Relaxed structures from a DFT study of C2H4 adsorbed on bare Mo(110)

They can include metastable forms and reference structures, such as a clean host or a free molecule. Learned potentials proposed many of the starting structures, and made any amorphous part.

A slab (C2H4Mo64), relaxed in r2SCAN+rVV10 with the first 32 atoms held:
70
Lattice="10.8912 0 0 -3.6304 10.2683 0 0 0 28" pbc="T T F"
Mo 0.908 1.284 5
Mo 3.63 1.284 5
Mo 6.353 1.284 5
Mo 9.076 1.284 5
Mo 0 3.851 5
Mo 2.723 3.851 5
Mo 5.446 3.851 5
Mo 8.168 3.851 5
Mo -0.908 6.418 5
Mo 1.815 6.418 5
Mo 4.538 6.418 5
Mo 7.261 6.418 5
Mo -1.815 8.985 5
Mo 0.908 8.985 5
Mo 3.63 8.985 5
Mo 6.353 8.985 5
Mo 0 0 7.223
Mo 2.723 0 7.223
Mo 5.446 0 7.223
Mo 8.168 0 7.223
Mo -0.908 2.567 7.223
Mo 1.815 2.567 7.223
Mo 4.538 2.567 7.223
Mo 7.261 2.567 7.223
Mo -1.815 5.134 7.223
Mo 0.908 5.134 7.223
Mo 3.63 5.134 7.223
Mo 6.353 5.134 7.223
Mo -2.723 7.701 7.223
Mo 0 7.701 7.223
Mo 2.723 7.701 7.223
Mo 5.446 7.701 7.223
Mo 2.717 3.829 9.434
Mo -0.913 6.418 9.442
Mo 6.364 9.011 9.431
Mo 0.908 1.285 9.46
Mo 3.634 1.283 9.454
Mo 6.353 1.282 9.453
Mo 9.072 1.285 9.457
Mo 5.442 3.85 9.459
Mo -0.006 3.851 9.462
Mo 8.163 3.852 9.454
Mo 1.821 6.411 9.467
Mo 4.533 6.418 9.452
Mo 7.253 6.415 9.455
Mo -1.815 8.986 9.453
Mo 0.917 8.983 9.456
Mo 3.629 8.987 9.467
Mo -0.003 0.015 11.578
Mo 2.718 0.003 11.582
Mo 1.837 2.587 11.582
Mo 4.538 2.572 11.587
Mo 7.252 2.576 11.587
Mo 9.981 2.557 11.585
Mo 0.877 5.129 11.565
Mo 6.34 5.12 11.632
Mo 9.04 5.151 11.59
Mo -2.702 7.687 11.578
Mo -0.005 7.696 11.591
Mo 5.471 7.72 11.576
Mo 1.819 10.262 11.597
Mo 4.525 10.253 11.593
Mo 3.654 5.189 11.66
Mo 2.642 7.699 11.671
C 4.997 6.239 13.367
C 3.504 6.307 13.523
H 5.443 7.273 13.564
H 3.155 7.352 13.746
H 5.533 5.588 14.068
H 3.043 5.66 14.27

A slab (C2H4Mo64), relaxed in r2SCAN+rVV10 with the first 32 atoms held:
70
Lattice="10.8912 0 0 -3.6304 10.2683 0 0 0 28" pbc="T T F"
Mo 0.908 1.284 5
Mo 3.63 1.284 5
Mo 6.353 1.284 5
Mo 9.076 1.284 5
Mo 0 3.851 5
Mo 2.723 3.851 5
Mo 5.446 3.851 5
Mo 8.168 3.851 5
Mo -0.908 6.418 5
Mo 1.815 6.418 5
Mo 4.538 6.418 5
Mo 7.261 6.418 5
Mo -1.815 8.985 5
Mo 0.908 8.985 5
Mo 3.63 8.985 5
Mo 6.353 8.985 5
Mo 0 0 7.223
Mo 2.723 0 7.223
Mo 5.446 0 7.223
Mo 8.168 0 7.223
Mo -0.908 2.567 7.223
Mo 1.815 2.567 7.223
Mo 4.538 2.567 7.223
Mo 7.261 2.567 7.223
Mo -1.815 5.134 7.223
Mo 0.908 5.134 7.223
Mo 3.63 5.134 7.223
Mo 6.353 5.134 7.223
Mo -2.723 7.701 7.223
Mo 0 7.701 7.223
Mo 2.723 7.701 7.223
Mo 5.446 7.701 7.223
Mo 0.91 1.279 9.442
Mo 8.15 3.838 9.433
Mo 0.929 9.003 9.431
Mo 3.631 1.284 9.453
Mo 6.355 1.285 9.46
Mo 9.078 1.278 9.462
Mo -0.008 3.854 9.467
Mo 2.718 3.859 9.456
Mo 5.444 3.853 9.454
Mo -0.905 6.413 9.452
Mo 1.818 6.417 9.467
Mo 4.537 6.417 9.453
Mo 7.261 6.414 9.459
Mo -1.815 8.977 9.455
Mo 3.633 8.982 9.457
Mo 6.356 8.98 9.454
Mo 2.703 0.014 11.578
Mo 5.461 0.003 11.578
Mo 9.989 2.536 11.565
Mo 1.812 2.56 11.591
Mo 4.543 2.564 11.582
Mo 7.272 2.594 11.581
Mo 3.624 5.135 11.597
Mo 6.358 5.135 11.587
Mo 0.009 7.732 11.576
Mo 2.713 7.684 11.593
Mo 5.457 7.696 11.587
Mo 8.16 7.683 11.632
Mo -3.602 10.239 11.59
Mo 4.529 10.262 11.585
Mo 0.933 5.057 11.671
Mo -1.771 5.173 11.66
C -1.228 6.786 13.367
C -0.666 5.401 13.523
H -0.404 7.552 13.566
H 0.436 5.423 13.746
H -2.022 7.072 14.068
H -1.12 4.75 14.272

A slab (C2H4Mo64), relaxed in r2SCAN+rVV10 with the first 32 atoms held:
70
Lattice="10.8912 0 0 -3.6304 10.2683 0 0 0 28" pbc="T T F"
Mo 0.908 1.284 5
Mo 3.63 1.284 5
Mo 6.353 1.284 5
Mo 9.076 1.284 5
Mo 0 3.851 5
Mo 2.723 3.851 5
Mo 5.446 3.851 5
Mo 8.168 3.851 5
Mo -0.908 6.418 5
Mo 1.815 6.418 5
Mo 4.538 6.418 5
Mo 7.261 6.418 5
Mo -1.815 8.985 5
Mo 0.908 8.985 5
Mo 3.63 8.985 5
Mo 6.353 8.985 5
Mo 0 0 7.223
Mo 2.723 0 7.223
Mo 5.446 0 7.223
Mo 8.168 0 7.223
Mo -0.908 2.567 7.223
Mo 1.815 2.567 7.223
Mo 4.538 2.567 7.223
Mo 7.261 2.567 7.223
Mo -1.815 5.134 7.223
Mo 0.908 5.134 7.223
Mo 3.63 5.134 7.223
Mo 6.353 5.134 7.223
Mo -2.723 7.701 7.223
Mo 0 7.701 7.223
Mo 2.723 7.701 7.223
Mo 5.446 7.701 7.223
Mo 3.626 1.27 9.437
Mo 6.369 1.275 9.443
Mo 9.079 1.278 9.439
Mo -0.909 6.426 9.438
Mo 1.801 6.43 9.442
Mo 4.543 6.435 9.436
Mo 0.907 8.988 9.443
Mo 3.632 8.986 9.444
Mo 0.904 1.288 9.456
Mo 0.001 3.85 9.465
Mo 2.729 3.841 9.479
Mo 5.441 3.863 9.478
Mo 8.168 3.854 9.465
Mo 7.266 6.415 9.456
Mo -1.818 8.983 9.456
Mo 6.358 8.989 9.456
Mo 0.044 0.026 11.586
Mo 5.463 0.019 11.587
Mo 8.189 0.014 11.591
Mo 4.622 2.462 11.638
Mo 7.374 2.516 11.61
Mo -0.863 2.562 11.618
Mo 9.034 5.144 11.618
Mo 0.797 5.191 11.611
Mo 3.546 5.246 11.636
Mo -0.016 7.692 11.591
Mo 2.707 7.69 11.587
Mo 5.431 7.716 11.567
Mo 8.127 7.68 11.586
Mo -0.889 10.26 11.567
Mo 1.917 2.62 11.681
Mo 6.253 5.087 11.681
H 0.52 3.478 12.715
H 7.655 4.231 12.711
C 3.416 3.569 13.094
C 4.746 4.141 13.096
H 2.932 3.402 14.059
H 5.221 4.32 14.063

A slab (C2H4Mo64), relaxed in rev-vdW-DF2 with the first 32 atoms held:
70
Lattice="10.9054 0 0 -3.6351 10.2817 0 0 0 28.0364" pbc="T T F"
Mo 0.909 1.286 5.007
Mo 3.635 1.286 5.007
Mo 6.361 1.286 5.007
Mo 9.088 1.286 5.007
Mo 0 3.856 5.007
Mo 2.727 3.856 5.007
Mo 5.453 3.856 5.007
Mo 8.179 3.856 5.007
Mo -0.909 6.426 5.007
Mo 1.817 6.426 5.007
Mo 4.544 6.426 5.007
Mo 7.27 6.426 5.007
Mo -1.817 8.997 5.007
Mo 0.909 8.997 5.007
Mo 3.635 8.997 5.007
Mo 6.361 8.997 5.007
Mo 0 0 7.232
Mo 2.727 0 7.232
Mo 5.453 0 7.232
Mo 8.179 0 7.232
Mo -0.909 2.57 7.232
Mo 1.817 2.57 7.232
Mo 4.544 2.57 7.232
Mo 7.27 2.57 7.232
Mo -1.817 5.141 7.232
Mo 0.909 5.141 7.232
Mo 3.635 5.141 7.232
Mo 6.361 5.141 7.232
Mo -2.727 7.711 7.232
Mo 0 7.711 7.232
Mo 2.727 7.711 7.232
Mo 5.453 7.711 7.232
Mo 8.161 3.844 9.444
Mo 0.93 9.015 9.44
Mo 0.911 1.28 9.454
Mo 3.636 1.285 9.463
Mo 6.364 1.287 9.47
Mo 9.091 1.279 9.472
Mo -0.008 3.86 9.477
Mo 2.721 3.864 9.467
Mo 5.452 3.858 9.465
Mo -0.907 6.421 9.46
Mo 1.819 6.425 9.478
Mo 4.543 6.425 9.463
Mo 7.271 6.422 9.468
Mo -1.817 8.988 9.467
Mo 3.638 8.993 9.468
Mo 6.364 8.992 9.464
Mo 2.708 0.016 11.591
Mo 5.468 0.003 11.591
Mo 10 2.537 11.576
Mo 1.816 2.563 11.606
Mo 4.548 2.568 11.595
Mo 7.282 2.596 11.595
Mo 3.63 5.142 11.611
Mo 6.367 5.139 11.6
Mo 0.011 7.739 11.586
Mo 2.717 7.695 11.605
Mo 5.465 7.704 11.601
Mo 8.165 7.697 11.643
Mo -3.609 10.253 11.605
Mo 4.537 10.274 11.598
Mo 0.934 5.062 11.682
Mo -1.771 5.186 11.667
C -1.233 6.792 13.383
C -0.664 5.408 13.538
H -0.407 7.572 13.579
H 0.448 5.431 13.758
H -2.033 7.078 14.089
H -1.116 4.747 14.29

A slab (C2H4Mo64), relaxed in vdW-DF2 with the first 32 atoms held:
70
Lattice="11.1831 0 0 -3.7277 10.5435 0 0 0 28.7504" pbc="T T F"
Mo 0.932 1.318 5.134
Mo 3.727 1.318 5.134
Mo 6.523 1.318 5.134
Mo 9.319 1.318 5.134
Mo 0 3.954 5.134
Mo 2.796 3.954 5.134
Mo 5.592 3.954 5.134
Mo 8.387 3.954 5.134
Mo -0.932 6.59 5.134
Mo 1.864 6.59 5.134
Mo 4.66 6.59 5.134
Mo 7.456 6.59 5.134
Mo -1.864 9.226 5.134
Mo 0.932 9.226 5.134
Mo 3.727 9.226 5.134
Mo 6.523 9.226 5.134
Mo 0 0 7.417
Mo 2.796 0 7.417
Mo 5.592 0 7.417
Mo 8.387 0 7.417
Mo -0.932 2.636 7.417
Mo 1.864 2.636 7.417
Mo 4.66 2.636 7.417
Mo 7.456 2.636 7.417
Mo -1.864 5.272 7.417
Mo 0.932 5.272 7.417
Mo 3.727 5.272 7.417
Mo 6.523 5.272 7.417
Mo -2.796 7.907 7.417
Mo 0 7.907 7.417
Mo 2.796 7.907 7.417
Mo 5.592 7.907 7.417
Mo 0.936 1.314 9.696
Mo 3.729 1.318 9.707
Mo 6.526 1.319 9.714
Mo 9.323 1.31 9.716
Mo 8.371 3.943 9.688
Mo -0.011 3.961 9.726
Mo 2.79 3.964 9.711
Mo 5.59 3.956 9.709
Mo -0.93 6.585 9.714
Mo 1.866 6.587 9.724
Mo 4.659 6.589 9.708
Mo 7.458 6.584 9.713
Mo -1.866 9.218 9.709
Mo 0.951 9.242 9.689
Mo 3.729 9.222 9.713
Mo 6.528 9.221 9.708
Mo 2.777 0.018 11.885
Mo 5.614 0.012 11.89
Mo 1.866 2.628 11.902
Mo 4.664 2.632 11.893
Mo 10.248 2.594 11.867
Mo 7.471 2.666 11.892
Mo 3.721 5.276 11.907
Mo 6.535 5.267 11.894
Mo 0.017 7.95 11.882
Mo 2.782 7.891 11.899
Mo 5.609 7.903 11.896
Mo 8.366 7.893 11.936
Mo -3.697 10.514 11.902
Mo 4.649 10.531 11.895
Mo 0.963 5.18 11.974
Mo -1.811 5.33 11.988
C -1.28 6.937 13.81
C -0.723 5.548 13.943
H -0.482 7.706 13.978
H 0.364 5.538 14.17
H -2.101 7.202 14.48
H -1.215 4.874 14.643

A slab (C2H4Mo64), relaxed in RPBE with the first 32 atoms held:
70
Lattice="10.9969 0 0 -3.6656 10.3679 0 0 0 28.2716" pbc="T T F"
Mo 0.917 1.297 5.049
Mo 3.665 1.297 5.049
Mo 6.415 1.297 5.049
Mo 9.164 1.297 5.049
Mo 0 3.888 5.049
Mo 2.749 3.888 5.049
Mo 5.499 3.888 5.049
Mo 8.247 3.888 5.049
Mo -0.917 6.48 5.049
Mo 1.833 6.48 5.049
Mo 4.582 6.48 5.049
Mo 7.331 6.48 5.049
Mo -1.833 9.072 5.049
Mo 0.917 9.072 5.049
Mo 3.665 9.072 5.049
Mo 6.415 9.072 5.049
Mo 0 0 7.293
Mo 2.749 0 7.293
Mo 5.499 0 7.293
Mo 8.247 0 7.293
Mo -0.917 2.592 7.293
Mo 1.833 2.592 7.293
Mo 4.582 2.592 7.293
Mo 7.331 2.592 7.293
Mo -1.833 5.184 7.293
Mo 0.917 5.184 7.293
Mo 3.665 5.184 7.293
Mo 6.415 5.184 7.293
Mo -2.749 7.776 7.293
Mo 0 7.776 7.293
Mo 2.749 7.776 7.293
Mo 5.499 7.776 7.293
Mo 0.919 1.291 9.535
Mo 3.666 1.297 9.546
Mo 5.497 3.891 9.547
Mo 8.23 3.876 9.527
Mo -0.915 6.475 9.546
Mo 4.581 6.479 9.546
Mo -1.832 9.064 9.548
Mo 0.937 9.091 9.524
Mo 6.419 9.066 9.548
Mo 6.417 1.297 9.553
Mo 9.167 1.289 9.554
Mo -0.01 3.892 9.561
Mo 2.742 3.898 9.551
Mo 1.835 6.48 9.56
Mo 7.333 6.475 9.552
Mo 3.668 9.069 9.551
Mo 2.73 0.016 11.684
Mo 5.514 0.004 11.684
Mo 1.832 2.584 11.699
Mo 4.585 2.59 11.689
Mo 7.343 2.619 11.687
Mo 10.083 2.56 11.669
Mo 3.657 5.185 11.704
Mo 6.42 5.184 11.693
Mo 0.006 7.803 11.684
Mo 2.739 7.758 11.698
Mo 5.512 7.77 11.694
Mo 8.24 7.758 11.739
Mo -3.639 10.339 11.697
Mo 4.574 10.359 11.691
Mo 0.936 5.105 11.777
Mo -1.778 5.238 11.779
C -1.243 6.845 13.523
C -0.675 5.454 13.675
H -0.417 7.618 13.705
H 0.429 5.469 13.904
H -2.037 7.133 14.231
H -1.141 4.79 14.414

A slab (C2H4Mo64), relaxed in rev-vdW-DF2 with the first 32 atoms held:
70
Lattice="10.9054 0 0 -3.6351 10.2817 0 0 0 28.0364" pbc="T T F"
Mo 0.909 1.286 5.007
Mo 3.635 1.286 5.007
Mo 6.361 1.286 5.007
Mo 9.088 1.286 5.007
Mo 0 3.856 5.007
Mo 2.727 3.856 5.007
Mo 5.453 3.856 5.007
Mo 8.179 3.856 5.007
Mo -0.909 6.426 5.007
Mo 1.817 6.426 5.007
Mo 4.544 6.426 5.007
Mo 7.27 6.426 5.007
Mo -1.817 8.997 5.007
Mo 0.909 8.997 5.007
Mo 3.635 8.997 5.007
Mo 6.361 8.997 5.007
Mo 0 0 7.232
Mo 2.727 0 7.232
Mo 5.453 0 7.232
Mo 8.179 0 7.232
Mo -0.909 2.57 7.232
Mo 1.817 2.57 7.232
Mo 4.544 2.57 7.232
Mo 7.27 2.57 7.232
Mo -1.817 5.141 7.232
Mo 0.909 5.141 7.232
Mo 3.635 5.141 7.232
Mo 6.361 5.141 7.232
Mo -2.727 7.711 7.232
Mo 0 7.711 7.232
Mo 2.727 7.711 7.232
Mo 5.453 7.711 7.232
Mo 3.63 1.272 9.447
Mo 9.089 1.278 9.448
Mo -0.909 6.433 9.448
Mo 4.549 6.439 9.447
Mo 0.905 1.289 9.466
Mo 6.377 1.275 9.452
Mo 2.732 3.844 9.488
Mo 0.001 3.853 9.474
Mo 5.447 3.867 9.488
Mo 8.178 3.858 9.474
Mo 1.803 6.437 9.453
Mo 7.275 6.422 9.465
Mo -1.821 8.993 9.467
Mo 0.908 8.998 9.455
Mo 3.636 8.995 9.455
Mo 6.365 9 9.467
Mo 0.042 0.025 11.596
Mo 5.471 0.015 11.603
Mo 8.197 0.008 11.605
Mo 4.638 2.463 11.65
Mo 7.387 2.516 11.623
Mo -0.866 2.562 11.628
Mo 9.045 5.15 11.627
Mo 0.792 5.195 11.623
Mo -0.018 7.704 11.605
Mo 2.709 7.696 11.603
Mo 5.438 7.719 11.581
Mo 8.137 7.686 11.596
Mo -0.893 10.273 11.581
Mo 1.923 2.626 11.693
Mo 6.256 5.085 11.693
Mo 3.542 5.248 11.65
H 0.523 3.476 12.735
H 7.656 4.236 12.734
C 3.427 3.562 13.111
C 4.754 4.148 13.11
H 2.947 3.38 14.084
H 5.237 4.33 14.082

A slab (C2H4Mo64), relaxed in vdW-DF2 with the first 32 atoms held:
70
Lattice="11.1831 0 0 -3.7277 10.5435 0 0 0 28.7504" pbc="T T F"
Mo 0.932 1.318 5.134
Mo 3.727 1.318 5.134
Mo 6.523 1.318 5.134
Mo 9.319 1.318 5.134
Mo 0 3.954 5.134
Mo 2.796 3.954 5.134
Mo 5.592 3.954 5.134
Mo 8.387 3.954 5.134
Mo -0.932 6.59 5.134
Mo 1.864 6.59 5.134
Mo 4.66 6.59 5.134
Mo 7.456 6.59 5.134
Mo -1.864 9.226 5.134
Mo 0.932 9.226 5.134
Mo 3.727 9.226 5.134
Mo 6.523 9.226 5.134
Mo 0 0 7.417
Mo 2.796 0 7.417
Mo 5.592 0 7.417
Mo 8.387 0 7.417
Mo -0.932 2.636 7.417
Mo 1.864 2.636 7.417
Mo 4.66 2.636 7.417
Mo 7.456 2.636 7.417
Mo -1.864 5.272 7.417
Mo 0.932 5.272 7.417
Mo 3.727 5.272 7.417
Mo 6.523 5.272 7.417
Mo -2.796 7.907 7.417
Mo 0 7.907 7.417
Mo 2.796 7.907 7.417
Mo 5.592 7.907 7.417
Mo 0.927 1.321 9.707
Mo 3.724 1.304 9.692
Mo 6.541 1.308 9.697
Mo 9.32 1.308 9.688
Mo 0 3.949 9.721
Mo 2.803 3.942 9.739
Mo 5.585 3.965 9.741
Mo 8.388 3.958 9.721
Mo -0.933 6.599 9.688
Mo 1.846 6.599 9.698
Mo 4.663 6.604 9.692
Mo 7.46 6.586 9.708
Mo -1.867 9.222 9.71
Mo 0.932 9.226 9.699
Mo 3.727 9.224 9.7
Mo 6.527 9.229 9.71
Mo 0.045 0.032 11.891
Mo 5.609 0.027 11.904
Mo 8.403 0.013 11.903
Mo -0.867 2.617 11.932
Mo 7.6 2.574 11.92
Mo 0.786 5.335 11.919
Mo 9.258 5.292 11.929
Mo -0.016 7.896 11.903
Mo 2.78 7.88 11.905
Mo 5.582 7.914 11.877
Mo 8.343 7.875 11.893
Mo -0.922 10.537 11.876
Mo 4.77 2.509 11.958
Mo 1.993 2.696 11.996
Mo 6.394 5.211 11.997
Mo 3.617 5.399 11.956
H 0.564 3.553 13.032
H 7.83 4.353 13.027
C 3.541 3.65 13.455
C 4.845 4.258 13.455
H 3.059 3.467 14.416
H 5.324 4.445 14.418

A slab (C2H4Mo64), relaxed in RPBE with the first 32 atoms held:
70
Lattice="10.9969 0 0 -3.6656 10.3679 0 0 0 28.2716" pbc="T T F"
Mo 0.917 1.297 5.049
Mo 3.665 1.297 5.049
Mo 6.415 1.297 5.049
Mo 9.164 1.297 5.049
Mo 0 3.888 5.049
Mo 2.749 3.888 5.049
Mo 5.499 3.888 5.049
Mo 8.247 3.888 5.049
Mo -0.917 6.48 5.049
Mo 1.833 6.48 5.049
Mo 4.582 6.48 5.049
Mo 7.331 6.48 5.049
Mo -1.833 9.072 5.049
Mo 0.917 9.072 5.049
Mo 3.665 9.072 5.049
Mo 6.415 9.072 5.049
Mo 0 0 7.293
Mo 2.749 0 7.293
Mo 5.499 0 7.293
Mo 8.247 0 7.293
Mo -0.917 2.592 7.293
Mo 1.833 2.592 7.293
Mo 4.582 2.592 7.293
Mo 7.331 2.592 7.293
Mo -1.833 5.184 7.293
Mo 0.917 5.184 7.293
Mo 3.665 5.184 7.293
Mo 6.415 5.184 7.293
Mo -2.749 7.776 7.293
Mo 0 7.776 7.293
Mo 2.749 7.776 7.293
Mo 5.499 7.776 7.293
Mo 0.911 1.298 9.547
Mo 3.659 1.282 9.53
Mo 6.428 1.287 9.537
Mo 9.165 1.288 9.53
Mo -0.917 6.487 9.53
Mo 1.819 6.489 9.537
Mo 4.588 6.494 9.53
Mo 7.337 6.477 9.547
Mo -1.836 9.068 9.549
Mo 0.915 9.073 9.537
Mo 3.667 9.07 9.537
Mo 6.418 9.075 9.549
Mo 0.001 3.885 9.557
Mo 2.755 3.876 9.572
Mo 5.492 3.9 9.572
Mo 8.247 3.891 9.557
Mo 0.043 0.027 11.689
Mo 5.516 0.021 11.695
Mo 8.265 0.01 11.697
Mo 7.45 2.538 11.718
Mo -0.872 2.584 11.723
Mo 0.799 5.237 11.718
Mo 9.12 5.191 11.723
Mo 8.205 7.748 11.689
Mo -0.017 7.766 11.697
Mo 2.732 7.755 11.695
Mo 5.482 7.783 11.674
Mo -0.9 10.36 11.674
Mo 4.67 2.488 11.754
Mo 1.941 2.654 11.792
Mo 6.306 5.121 11.793
Mo 3.578 5.287 11.754
H 0.528 3.501 12.824
H 7.72 4.274 12.824
C 3.457 3.592 13.227
C 4.79 4.183 13.226
H 2.982 3.415 14.201
H 5.268 4.361 14.199
